Relaxed crystal structures

XeTe2O2F10 (P21/c), relaxed in r2SCAN+rVV10:
{"group": "P2_1/c", "cell": {"a": 9.974, "b": 9.465, "c": 10.332, "beta": 106.11}, "sites": [["Xe", "2a", 0, 0, 0], ["Xe", "2b", 0.5, 0, 0], ["Te", "4e", 0.1695, 0.1957, 0.6506], ["Te", "4e", 0.3209, 0.7094, 0.8396], ["O", "4e", 0.0382, 0.1623, 0.147], ["O", "4e", 0.3134, 0.617, 0.4246], ["F", "4e", 0.0705, 0.0707, 0.7262], ["F", "4e", 0.0795, 0.1327, 0.4792], ["F", "4e", 0.1668, 0.7434, 0.1995], ["F", "4e", 0.2063, 0.6277, 0.931], ["F", "4e", 0.2794, 0.1875, 0.0776], ["F", "4e", 0.2732, 0.2531, 0.3219], ["F", "4e", 0.3005, 0.0551, 0.6602], ["F", "4e", 0.3225, 0.5383, 0.7534], ["F", "4e", 0.4368, 0.7229, 0.2403], ["F", "4e", 0.4773, 0.6501, 0.9712]]}
